Relaxed structures from a DFT study of a free-standing (10-10) film of 6 cation layers cut from wurtzite (P63mc) AlN; 2×1 cell, with 1 NH3 taken up on each face per 31 Å² cell

They can include metastable forms, forms that only their symmetry keeps from distorting, and reference structures, such as a clean host or a free molecule. Many lattices were held, and may come from another functional. Learned potentials proposed many of the starting structures, and made any amorphous part.

A film (24 Al, 6 H and 26 N atoms), relaxed in r2SCAN+rVV10:
56
Lattice="6.2034 0 0 0 4.9695 0 0 0 32.9" pbc="T T F"
H 1.465 0.289 6.981
H 1.578 3.723 7.509
N 1.47 4.688 7.823
H 0.083 2.184 8.354
Al 2.94 0.076 9.294
N 0.017 1.875 9.325
N 3.055 1.886 9.302
Al 0.143 4.963 9.32
N 4.653 4.389 9.984
Al 4.579 2.482 10.087
Al 1.608 2.479 10.232
N 1.548 4.342 10.349
Al 4.65 0.004 11.898
N 4.66 1.907 11.917
N 1.542 1.884 12.019
Al 1.549 0.001 12.066
Al 3.116 2.479 12.86
Al 6.187 2.487 12.864
N 3.136 4.379 12.869
N 6.166 4.384 12.872
Al 3.116 0 14.662
Al 6.187 0.003 14.662
N 3.106 1.897 14.656
N 6.196 1.899 14.659
N 1.549 4.386 15.547
Al 1.549 2.484 15.551
Al 4.651 2.487 15.553
N 4.651 4.38 15.565
Al 4.651 0.002 17.347
N 4.651 1.895 17.335
Al 1.549 4.969 17.349
N 1.549 1.9 17.354
Al 3.115 2.487 18.238
Al 6.186 2.485 18.239
N 3.106 4.383 18.241
N 6.196 4.381 18.245
Al 3.115 0.002 20.036
N 3.137 1.898 20.028
N 6.166 1.894 20.031
Al 6.186 4.963 20.04
Al 1.55 2.485 20.834
N 1.557 4.368 20.881
Al 4.652 2.488 21.002
N 4.642 4.391 20.983
N 1.551 1.856 22.551
Al 1.491 4.963 22.668
Al 4.723 4.965 22.813
N 4.649 1.903 22.916
Al 2.956 2.476 23.58
Al 0.159 2.559 23.606
N 0.044 4.37 23.598
N 3.081 4.359 23.575
H 3.015 4.668 24.546
N 1.629 2.201 25.077
H 1.52 1.236 25.39
H 1.632 2.771 25.919

A film (24 Al, 6 H and 26 N atoms), relaxed in r2SCAN+rVV10:
56
Lattice="6.2034 0 0 0 4.9695 0 0 0 33" pbc="T T F"
H 1.549 4.784 7
N 1.549 4.565 7.989
H 0.2 2.231 8.465
H 2.898 2.231 8.465
Al 0.215 4.922 9.28
Al 2.884 4.922 9.281
N 0.033 1.854 9.403
N 3.066 1.854 9.403
N 4.651 4.378 10.018
Al 4.651 2.492 10.176
Al 1.549 2.491 10.35
N 1.549 4.335 10.474
Al 4.651 4.953 11.941
N 4.651 1.894 11.977
N 1.549 1.873 12.112
Al 1.549 4.961 12.163
Al 3.12 2.476 12.947
Al 6.182 2.476 12.947
N 3.147 4.372 12.955
N 6.156 4.372 12.954
N 3.109 1.887 14.739
N 6.193 1.887 14.738
Al 3.12 4.959 14.744
Al 6.182 4.959 14.743
Al 1.549 2.473 15.632
Al 4.651 2.477 15.639
N 1.549 4.375 15.626
N 4.651 4.369 15.654
N 1.549 1.89 17.435
N 4.651 1.884 17.42
Al 1.549 4.958 17.43
Al 4.651 4.961 17.433
Al 3.115 2.477 18.322
Al 6.187 2.474 18.323
N 3.105 4.373 18.326
N 6.197 4.371 18.33
N 3.136 1.888 20.113
N 6.166 1.884 20.116
Al 3.115 4.961 20.121
Al 6.186 4.953 20.125
Al 1.549 2.476 20.919
N 1.557 4.359 20.967
Al 4.651 2.479 21.087
N 4.641 4.382 21.068
N 1.549 1.849 22.636
Al 1.489 4.956 22.753
Al 4.722 4.958 22.898
N 4.648 1.896 23.001
Al 2.954 2.47 23.665
Al 0.157 2.552 23.691
N 0.042 4.363 23.684
N 3.08 4.352 23.66
H 3.014 4.661 24.631
N 1.627 2.198 25.162
H 1.52 1.235 25.482
H 1.631 2.774 26

A film (24 Al, 6 H and 26 N atoms), relaxed in r2SCAN+rVV10:
56
Lattice="6.2034 0 0 0 4.9695 0 0 0 33.2" pbc="T T F"
H 0.293 4.899 7.008
H 5.331 3.825 7.402
N 6.068 4.407 7.779
H 0.022 2.232 8.673
Al 6.176 4.95 9.507
N 0.003 1.865 9.63
N 3.103 1.87 9.611
Al 3.1 0.107 9.815
Al 1.589 2.481 10.426
Al 4.615 2.47 10.437
N 1.526 4.371 10.443
N 4.658 4.357 10.465
N 1.539 1.896 12.247
Al 1.531 0.003 12.257
N 4.66 1.89 12.256
Al 4.663 4.968 12.269
Al 0 2.478 13.145
Al 3.096 2.475 13.135
N 3.094 4.379 13.134
N 6.202 4.375 13.154
Al 6.203 0 14.943
N 0.001 1.894 14.94
N 3.094 1.895 14.932
Al 3.095 4.968 14.932
Al 1.549 2.482 15.839
Al 4.648 2.483 15.821
N 1.549 4.38 15.839
N 4.647 4.379 15.823
Al 4.647 0 17.613
N 1.548 1.898 17.639
N 4.649 1.894 17.605
Al 1.548 4.967 17.634
Al 3.116 2.486 18.516
Al 6.183 2.483 18.515
N 3.107 4.382 18.517
N 6.19 4.38 18.519
Al 3.116 0.001 20.311
N 3.136 1.897 20.305
N 6.163 1.893 20.308
Al 6.182 4.963 20.314
Al 1.548 2.485 21.108
N 1.555 4.368 21.153
Al 4.651 2.488 21.279
N 4.64 4.391 21.259
N 1.55 1.856 22.825
Al 1.49 4.963 22.94
Al 4.723 4.966 23.088
N 4.649 1.903 23.192
N 3.081 4.359 23.848
Al 2.955 2.477 23.854
Al 0.159 2.56 23.881
N 0.044 4.37 23.872
H 3.013 4.668 24.819
N 1.628 2.202 25.351
H 1.52 1.238 25.665
H 1.633 2.774 26.192
